Relaxed surfaces of Se3Cd2Ca7S6 (P-3m1)

Miller indices refer to the conventional cell with roughly a = 4.0 Å, c = 29.6 Å. A slab's termination, or an adsorbate's site, needn't be the most stable one. Unless it was free, the lattice is the bulk crystal's, which may come from another functional.

A (0001) slab (7 Ca, 2 Cd, 6 S and 3 Se atoms), relaxed in r2SCAN+rVV10 with the first 12 atoms held:
18
Lattice="4.0326 0 0 -2.0163 3.4923 0 0 0 42.9299" pbc="T T F"
Ca 0 0 12.487
S 0 2.328 14.117
Ca 2.016 1.164 15.749
S 0 0 17.381
Ca 0 2.328 19.013
S 2.016 1.164 20.644
Ca 0 0 22.276
S 0 2.328 23.908
Ca 2.016 1.164 25.539
S 0 0 27.171
Ca 0 2.328 28.803
S 2.016 1.164 30.435
Se 0 0 7.536
Cd 0 2.328 8.999
Se 2.016 1.164 10.728
Ca 0 0 32.046
Se 0 2.328 33.842
Cd 2.016 1.164 35.418

A (01-16) slab (28 Ca, 8 Cd, 24 S and 12 Se atoms), relaxed in r2SCAN+rVV10:
72
Lattice="4.0326 0 0 0 36.2104 0 0 0 23.6365" pbc="T T F"
Se 2.016 1.901 7.397
Se 2.016 30.234 7.355
S 2.016 6.064 7.503
S 2.016 18.096 7.542
S 2.016 22.104 7.526
S 2.016 26.11 7.509
Se 2.016 34.181 7.491
Ca 0 4.058 7.568
Ca 0 8.082 7.631
S 2.016 10.083 7.558
S 2.016 14.088 7.558
Ca 0 16.091 7.647
Ca 0 20.098 7.631
Ca 0 24.102 7.615
Ca 0 28.093 7.569
Ca 0 12.084 7.658
Cd 0 32.159 7.688
Cd 0 36.183 7.737
Cd 2.016 2.005 10.228
Ca 2.016 6.073 10.333
Ca 2.016 30.147 10.345
Cd 2.016 34.253 10.275
Se 0 3.959 10.435
S 0 8.08 10.418
Ca 2.016 10.077 10.407
S 0 12.087 10.441
Ca 2.016 14.093 10.401
S 0 16.101 10.426
Ca 2.016 18.106 10.386
S 0 20.113 10.41
Ca 2.016 22.119 10.371
S 0 24.127 10.393
Ca 2.016 26.134 10.356
S 0 28.144 10.363
Se 0 32.245 10.409
Se 0 0.022 10.465
Se 2.016 1.999 13.171
Se 2.016 5.986 13.228
S 2.016 14.105 13.244
S 2.016 18.118 13.227
S 2.016 22.131 13.211
Ca 0 24.138 13.236
S 2.016 26.145 13.196
Ca 0 28.154 13.23
S 2.016 30.151 13.219
Se 2.016 34.272 13.201
Ca 0 8.084 13.292
S 2.016 10.087 13.274
Ca 0 12.097 13.281
Ca 0 16.113 13.265
Ca 0 20.125 13.251
Ca 0 32.159 13.304
Cd 0 0.016 13.408
Cd 0 3.978 13.361
Cd 2.016 2.049 15.9
Cd 2.016 6.073 15.949
Ca 2.016 14.13 16.021
Ca 2.016 18.133 16.005
Ca 2.016 22.14 15.99
Ca 2.016 26.147 15.979
Ca 2.016 30.15 16.006
Se 0 4.05 16.145
Ca 2.016 10.138 16.067
S 0 12.121 16.127
S 0 16.128 16.11
S 0 20.136 16.095
S 0 24.143 16.078
S 0 28.148 16.078
S 0 32.167 16.133
Ca 2.016 34.173 16.068
Se 0 0.12 16.24
Se 0 7.997 16.282
